Relaxed structures: P63/mmc SrCuAs(11-20) on P-3m1 BaMg2Bi2(0001)

2 cells of SrCuAs(11-20) on 6 of BaMg2Bi2(0001), with [0001] along [1-100]; the film is strained by −0.8% and −1.1% in the plane and +0.5% along its normal. The learned potential PET-MAD placed the film on the substrate, for up to three pairs of terminations. DFT then relaxed up to 6 Å on each side of the interface, with the rest of the substrate held and the rest of the film rigid, and the same atoms of each slab alone.

The interface (44 As, 18 Ba, 36 Bi, 44 Cu, 36 Mg and 44 Sr atoms), relaxed in r2SCAN+rVV10:
222
Lattice="0 8.4186 0 -14.5815 0 0 0 0 60.48" pbc="T T F"
Mg -12.155 1.406 7.179
Mg -7.294 1.406 7.179
Mg -2.433 1.406 7.179
Mg -9.724 5.615 7.179
Mg -4.864 5.615 7.179
Mg -0.003 5.615 7.179
Bi -9.722 2.807 7.732
Bi -4.861 2.807 7.732
Bi -0.001 2.807 7.732
Bi -12.152 7.017 7.732
Bi -7.291 7.017 7.732
Bi -2.431 7.017 7.732
Ba -14.579 0.004 10.032
Ba -9.718 0.004 10.032
Ba -4.858 0.004 10.032
Ba -12.149 4.213 10.032
Ba -7.288 4.213 10.032
Ba -2.428 4.213 10.032
Bi -12.151 1.403 12.235
Bi -7.291 1.403 12.235
Bi -2.43 1.403 12.235
Bi -9.721 5.612 12.235
Bi -4.86 5.612 12.235
Bi 0 5.612 12.235
Mg -9.721 2.806 13.167
Mg -4.86 2.806 13.167
Mg 0 2.806 13.167
Mg -12.151 7.016 13.167
Mg -7.291 7.016 13.167
Mg -2.43 7.016 13.167
Mg -12.151 1.403 15.182
Mg -7.291 1.403 15.182
Mg -2.43 1.403 15.182
Mg -9.721 5.612 15.182
Mg -4.86 5.612 15.182
Mg 0 5.612 15.182
Bi -9.721 2.806 16.113
Bi -4.86 2.806 16.113
Bi 0 2.806 16.113
Bi -12.151 7.016 16.113
Bi -7.291 7.016 16.113
Bi -2.43 7.016 16.113
Ba -9.721 0 18.298
Ba -4.86 0 18.298
Ba 0 0 18.298
Ba -12.151 4.209 18.298
Ba -7.291 4.209 18.298
Ba -2.43 4.209 18.298
Bi -12.151 1.403 20.483
Bi -7.291 1.403 20.483
Bi -2.43 1.403 20.483
Bi -9.721 5.612 20.483
Bi -4.86 5.612 20.483
Bi 0 5.612 20.483
Mg -9.721 2.806 21.415
Mg -4.86 2.806 21.415
Mg 0 2.806 21.415
Mg -12.151 7.016 21.415
Mg -7.291 7.016 21.415
Mg -2.43 7.016 21.415
Mg -12.151 1.403 23.43
Mg -7.291 1.403 23.43
Mg -2.43 1.403 23.43
Mg -9.721 5.612 23.43
Mg -4.86 5.612 23.43
Mg 0 5.612 23.43
Bi -9.721 2.806 24.362
Bi -4.86 2.806 24.362
Bi 0 2.806 24.362
Bi -12.151 7.016 24.362
Bi -7.291 7.016 24.362
Bi -2.43 7.016 24.362
Ba -2.439 4.148 26.393
Ba -14.565 0.05 26.499
Ba -4.887 8.364 26.455
Ba -12.079 4.205 26.618
Ba -7.304 4.251 26.588
Ba -9.761 0.04 26.728
Bi -0.047 5.513 28.341
Bi -2.491 1.251 28.563
Bi -4.73 5.589 28.648
Bi -7.175 1.395 28.959
Mg -4.796 2.795 29.157
Bi -12.371 1.665 29.251
Bi -9.806 5.88 29.308
Mg -2.199 6.927 29.396
Mg -9.554 2.868 29.716
Mg -12.704 7.095 29.656
Mg -0.5 2.998 29.758
Mg -7.057 6.961 29.79
Cu -6.585 2.362 31.715
Sr -3.982 0.425 31.837
Cu -13.765 2.293 32.022
Sr -11.419 4.513 31.999
Sr -3.983 4.689 31.97
Cu -8.757 6.478 31.97
Sr -11.084 0.344 32.063
As -1.585 2.581 32.126
As -13.594 6.788 32.123
As -8.933 2.555 32.2
As -6.364 6.742 32.224
Cu -1.354 6.748 32.159
As -5.195 2.478 33.974
Sr -7.653 0.386 34.089
Sr -0.345 0.417 34.139
As -12.492 2.437 34.131
Sr -7.595 4.56 34.099
Sr -0.294 4.58 34.108
As -10.047 6.618 34.1
As -2.777 6.734 34.095
Cu -10.097 2.508 34.239
Cu -2.787 2.527 34.176
Cu -12.451 6.713 34.21
Cu -5.156 6.741 34.237
Sr -11.26 0.37 36.248
Sr -3.99 0.41 36.223
Cu -13.718 2.474 36.248
Cu -6.402 2.476 36.192
Sr -11.273 4.578 36.246
Sr -3.993 4.583 36.22
Cu -8.837 6.67 36.231
Cu -1.542 6.697 36.245
As -8.835 2.475 36.29
As -1.568 2.496 36.28
As -13.707 6.689 36.273
As -6.411 6.696 36.288
Sr -7.633 0.377 38.369
Sr -0.342 0.377 38.369
As -12.495 2.481 38.37
Cu -10.061 2.481 38.369
As -5.205 2.481 38.37
Cu -2.771 2.481 38.369
Sr -7.632 4.585 38.368
Sr -0.341 4.585 38.368
Cu -12.494 6.69 38.368
As -10.06 6.689 38.367
Cu -5.203 6.69 38.368
As -2.769 6.689 38.367
Sr -11.278 0.377 40.501
Sr -3.987 0.377 40.501
Cu -13.707 2.481 40.501
As -8.85 2.481 40.502
Cu -6.416 2.481 40.501
As -1.559 2.481 40.502
Sr -11.277 4.585 40.501
Sr -3.986 4.585 40.501
As -13.705 6.689 40.499
Cu -8.848 6.69 40.501
As -6.414 6.689 40.499
Cu -1.558 6.69 40.501
Sr -7.633 0.377 42.634
Sr -0.342 0.377 42.634
As -12.495 2.481 42.635
Cu -10.061 2.481 42.634
As -5.205 2.481 42.635
Cu -2.771 2.481 42.634
Sr -7.632 4.585 42.633
Sr -0.341 4.585 42.633
Cu -12.494 6.69 42.633
As -10.06 6.689 42.632
Cu -5.203 6.69 42.633
As -2.769 6.689 42.632
Sr -11.278 0.377 44.766
Sr -3.987 0.377 44.766
Cu -13.707 2.481 44.766
As -8.85 2.481 44.768
Cu -6.416 2.481 44.766
As -1.559 2.481 44.768
Sr -11.277 4.585 44.766
Sr -3.986 4.585 44.766
As -13.705 6.689 44.764
Cu -8.848 6.69 44.766
As -6.414 6.689 44.764
Cu -1.558 6.69 44.766
Sr -7.633 0.377 46.899
Sr -0.342 0.377 46.899
As -12.495 2.481 46.9
Cu -10.061 2.481 46.899
As -5.205 2.481 46.9
Cu -2.771 2.481 46.899
Sr -7.632 4.585 46.898
Sr -0.341 4.585 46.898
Cu -12.494 6.69 46.898
As -10.06 6.689 46.897
Cu -5.203 6.69 46.898
As -2.769 6.689 46.897
Sr -11.278 0.376 49.011
Sr -3.987 0.376 49.011
Cu -13.708 2.482 49.02
As -8.854 2.478 49.003
Cu -6.418 2.482 49.02
As -1.563 2.478 49.003
Sr -11.277 4.584 49.011
Sr -3.987 4.584 49.011
As -13.7 6.687 49
Cu -8.846 6.69 49.018
As -6.41 6.687 49
Cu -1.555 6.69 49.018
Sr -7.633 0.374 51.126
Sr -0.342 0.374 51.126
Cu -10.009 2.481 51.144
Cu -2.718 2.481 51.144
Sr -7.633 4.584 51.128
Sr -0.343 4.584 51.128
Cu -12.544 6.691 51.142
Cu -5.253 6.691 51.142
As -12.447 2.48 51.164
As -5.156 2.48 51.164
As -10.107 6.69 51.158
As -2.816 6.69 51.158
Cu -13.998 2.476 52.945
Cu -6.707 2.476 52.945
Cu -8.561 6.686 52.947
Cu -1.271 6.686 52.947
Sr -11.276 0.375 53.28
Sr -3.985 0.375 53.28
As -8.988 2.475 53.31
As -1.698 2.475 53.31
Sr -11.277 4.585 53.28
Sr -3.987 4.585 53.28
As -13.565 6.684 53.308
As -6.274 6.684 53.308

The strained slab of P63/mmc SrCuAs(11-20) alone (44 As, 44 Cu and 44 Sr atoms), relaxed in r2SCAN+rVV10:
132
Lattice="0 8.4186 0 -14.5815 0 0 0 0 34.56" pbc="T T F"
Sr -11.273 0.371 6.636
Sr -3.982 0.371 6.636
As -8.981 2.476 6.628
As -1.69 2.476 6.628
Sr -11.272 4.581 6.635
Sr -3.982 4.581 6.635
As -13.564 6.685 6.628
As -6.274 6.685 6.628
Cu -13.986 2.476 6.953
Cu -6.695 2.476 6.953
Cu -8.56 6.685 6.953
Cu -1.269 6.685 6.953
As -12.44 2.477 8.749
As -5.149 2.477 8.749
As -10.105 6.686 8.749
As -2.815 6.686 8.749
Sr -7.627 0.372 8.776
Sr -0.337 0.372 8.776
Cu -10.017 2.477 8.791
Cu -2.726 2.477 8.791
Sr -7.627 4.581 8.776
Sr -0.337 4.581 8.776
Cu -12.529 6.686 8.791
Cu -5.238 6.686 8.791
Sr -11.273 0.372 10.884
Sr -3.982 0.372 10.884
Cu -13.707 2.477 10.889
As -8.846 2.477 10.918
Cu -6.417 2.477 10.889
As -1.556 2.477 10.918
Sr -11.273 4.581 10.884
Sr -3.982 4.581 10.884
As -13.699 6.686 10.917
Cu -8.838 6.686 10.888
As -6.409 6.686 10.917
Cu -1.547 6.686 10.888
Sr -7.628 0.373 13.015
Sr -0.337 0.373 13.015
As -12.491 2.478 13.016
Cu -10.057 2.478 13.015
As -5.2 2.478 13.016
Cu -2.766 2.478 13.015
Sr -7.627 4.582 13.015
Sr -0.336 4.582 13.015
Cu -12.489 6.687 13.014
As -10.055 6.686 13.013
Cu -5.198 6.687 13.014
As -2.764 6.686 13.013
Sr -11.273 0.373 15.147
Sr -3.982 0.373 15.147
Cu -13.702 2.478 15.147
As -8.845 2.478 15.149
Cu -6.411 2.478 15.147
As -1.554 2.478 15.149
Sr -11.273 4.582 15.147
Sr -3.982 4.582 15.147
As -13.7 6.686 15.146
Cu -8.844 6.687 15.147
As -6.41 6.686 15.146
Cu -1.553 6.687 15.147
Sr -7.628 0.373 17.28
Sr -0.337 0.373 17.28
As -12.491 2.478 17.281
Cu -10.057 2.478 17.28
As -5.2 2.478 17.281
Cu -2.766 2.478 17.28
Sr -7.627 4.582 17.28
Sr -0.336 4.582 17.28
Cu -12.489 6.687 17.28
As -10.055 6.686 17.278
Cu -5.198 6.687 17.28
As -2.764 6.686 17.278
Sr -11.273 0.373 19.412
Sr -3.982 0.373 19.412
Cu -13.702 2.478 19.413
As -8.845 2.478 19.414
Cu -6.411 2.478 19.413
As -1.554 2.478 19.414
Sr -11.273 4.582 19.412
Sr -3.982 4.582 19.412
As -13.7 6.686 19.411
Cu -8.844 6.687 19.412
As -6.41 6.686 19.411
Cu -1.553 6.687 19.412
Sr -7.628 0.373 21.545
Sr -0.337 0.373 21.545
As -12.491 2.478 21.547
Cu -10.057 2.478 21.545
As -5.2 2.478 21.547
Cu -2.766 2.478 21.545
Sr -7.627 4.582 21.545
Sr -0.336 4.582 21.545
Cu -12.489 6.687 21.545
As -10.055 6.686 21.543
Cu -5.198 6.687 21.545
As -2.764 6.686 21.543
As -8.849 2.475 23.649
As -1.558 2.475 23.649
As -13.696 6.684 23.646
As -6.405 6.684 23.646
Sr -11.274 0.373 23.657
Sr -3.983 0.373 23.657
Cu -13.704 2.478 23.666
Cu -6.413 2.478 23.666
Sr -11.273 4.581 23.658
Sr -3.982 4.581 23.658
Cu -8.841 6.687 23.664
Cu -1.55 6.687 23.664
Sr -7.628 0.371 25.773
Sr -0.337 0.371 25.773
As -12.442 2.477 25.811
Cu -10.005 2.478 25.791
As -5.152 2.477 25.811
Cu -2.714 2.478 25.791
Sr -7.629 4.581 25.775
Sr -0.338 4.581 25.775
Cu -12.54 6.688 25.788
As -10.102 6.686 25.805
Cu -5.249 6.688 25.788
As -2.812 6.686 25.805
Cu -13.993 2.472 27.591
Cu -6.702 2.472 27.591
Cu -8.557 6.683 27.593
Cu -1.266 6.683 27.593
Sr -11.271 0.371 27.926
Sr -3.98 0.371 27.926
Sr -11.273 4.582 27.926
Sr -3.982 4.582 27.926
As -8.984 2.472 27.956
As -1.693 2.472 27.956
As -13.56 6.681 27.955
As -6.269 6.681 27.955
